Relaxed surfaces of Mn3Cu2O8 (C2/m)

Miller indices refer to the conventional cell with roughly a = 9.7 Å, b = 5.6 Å, c = 4.9 Å, beta = 103.3°. A slab's termination, or an adsorbate's site, needn't be the most stable one. Unless it was free, the lattice is the bulk crystal's, which may come from another functional.

A (100) slab with CO added as an adsorbate (1 C, 4 Cu, 6 Mn and 17 O atoms, net moment 1.9 μB), relaxed in r2SCAN+U with the first 8 atoms held:
28
Lattice="4.934 0 0 0 5.6356 0 0 0 23.0961" pbc="T T F"
Cu 0.586 2.941 6.621
O 1.629 4.416 6.833
O 1.503 1.365 6.905
O 3.721 2.785 6.861
O 3.976 0.011 6.983
Mn 0.666 0.025 7.894
Mn 3.11 4.22 7.947
Mn 3.068 1.455 7.952
O 2.268 0.009 8.911
O 2.393 2.84 8.952
O 4.723 4.329 9.032
O 4.7 1.295 9.055
Cu 0.574 2.796 10.015
Cu 4.815 5.59 10.552
O 0.698 4.088 11.507
O 0.564 1.473 11.582
O 2.98 5.595 11.683
O 2.994 2.699 11.751
Mn 2.108 1.257 12.576
Mn 2.234 4.226 12.621
Mn 4.602 2.804 12.76
O 1.396 5.536 13.62
O 3.728 4.091 13.741
O 1.459 2.655 13.874
O 3.309 1.517 14.212
Cu 4.596 0.039 14.29
C 2.379 2.245 14.856
O 2.289 2.49 16.006

A (100) slab with CO added as an adsorbate (1 C, 4 Cu, 6 Mn and 17 O atoms), relaxed in r2SCAN+U with the first 8 atoms held:
28
Lattice="4.934 0 0 0 5.6356 0 0 0 23.0961" pbc="T T F"
Cu 0.586 2.941 6.621
O 1.629 4.416 6.833
O 1.503 1.365 6.905
O 3.721 2.785 6.861
O 3.976 0.011 6.983
Mn 0.666 0.025 7.894
Mn 3.11 4.22 7.947
Mn 3.068 1.455 7.952
O 2.269 0.008 8.902
O 2.39 2.842 8.944
O 4.697 1.295 9.05
O 4.727 4.339 9.037
Cu 0.582 2.819 10.001
Cu 4.779 5.632 10.592
O 0.671 1.524 11.52
O 0.649 4.105 11.537
O 2.959 5.622 11.612
O 3.109 2.809 11.678
Mn 2.274 1.364 12.619
Mn 2.269 4.253 12.627
Mn 4.708 2.813 12.68
O 1.398 2.808 13.605
O 1.586 0.014 13.66
O 3.867 1.444 13.661
O 3.789 4.082 13.692
Cu 4.692 0.005 14.425
C 0.247 4.729 15.97
O 0.573 4.091 16.841

A (100) slab with H2O added as an adsorbate (4 Cu, 2 H, 6 Mn and 17 O atoms), relaxed in r2SCAN+U with the first 8 atoms held:
29
Lattice="4.934 0 0 0 5.6356 0 0 0 23.0961" pbc="T T F"
Cu 0.586 2.941 6.621
O 1.629 4.416 6.833
O 1.503 1.365 6.905
O 3.721 2.785 6.861
O 3.976 0.011 6.983
Mn 0.666 0.025 7.894
Mn 3.11 4.22 7.947
Mn 3.068 1.455 7.952
O 2.269 0.008 8.904
O 2.39 2.841 8.945
O 4.695 1.295 9.05
O 4.727 4.337 9.034
Cu 0.582 2.815 9.999
Cu 4.779 5.634 10.583
O 0.667 1.525 11.526
O 0.647 4.108 11.532
O 2.976 5.609 11.646
O 3.107 2.811 11.691
Mn 2.29 1.356 12.644
Mn 2.207 4.253 12.602
Mn 4.706 2.754 12.682
O 1.528 0 13.647
O 1.401 2.806 13.604
O 3.852 1.506 13.696
O 3.824 4.116 13.756
Cu 4.877 0.146 14.616
H 3.521 3.76 14.611
O 4.007 5.386 16.126
H 3.664 0.478 16.655

A (100) slab with H2O added as an adsorbate (4 Cu, 2 H, 6 Mn and 17 O atoms), relaxed in r2SCAN+U with the first 8 atoms held:
29
Lattice="4.934 0 0 0 5.6356 0 0 0 23.0961" pbc="T T F"
Cu 0.586 2.941 6.621
O 1.629 4.416 6.833
O 1.503 1.365 6.905
O 3.721 2.785 6.861
O 3.976 0.011 6.983
Mn 0.666 0.025 7.894
Mn 3.11 4.22 7.947
Mn 3.068 1.455 7.952
O 2.269 0.008 8.903
O 2.388 2.841 8.944
O 4.728 4.337 9.033
O 4.696 1.294 9.052
Cu 0.577 2.816 10.008
Cu 4.778 5.632 10.58
O 0.656 1.525 11.542
O 0.617 4.106 11.542
O 2.943 5.627 11.619
O 3.081 2.801 11.68
Mn 2.271 1.355 12.636
Mn 2.242 4.252 12.615
Mn 4.672 2.799 12.681
O 1.366 2.826 13.635
O 1.6 0.017 13.684
O 3.858 1.439 13.689
O 3.728 4.065 13.699
Cu 4.722 5.573 14.309
H 0.998 3.69 15.13
O 0.469 4.283 15.725
H 4.623 3.747 15.92

A (100) slab (4 Cu, 6 Mn and 16 O atoms), relaxed in r2SCAN+U with the first 8 atoms held:
26
Lattice="4.934 0 0 0 5.6356 0 0 0 23.0961" pbc="T T F"
Cu 0.586 2.941 6.621
O 1.629 4.416 6.833
O 1.503 1.365 6.905
O 3.721 2.785 6.861
O 3.976 0.011 6.983
Mn 0.666 0.025 7.894
Mn 3.11 4.22 7.947
Mn 3.068 1.455 7.952
O 2.269 0.008 8.903
O 2.388 2.841 8.945
O 4.696 1.295 9.05
O 4.728 4.336 9.034
Cu 0.577 2.817 10.011
Cu 4.774 5.632 10.574
O 0.654 1.518 11.536
O 0.623 4.113 11.551
O 2.963 5.609 11.64
O 3.081 2.805 11.681
Mn 2.283 1.359 12.633
Mn 2.243 4.229 12.637
Mn 4.685 2.789 12.69
O 1.375 2.803 13.6
O 1.631 0.027 13.724
O 3.846 1.45 13.681
O 3.725 4.037 13.749
Cu 4.765 5.514 13.967
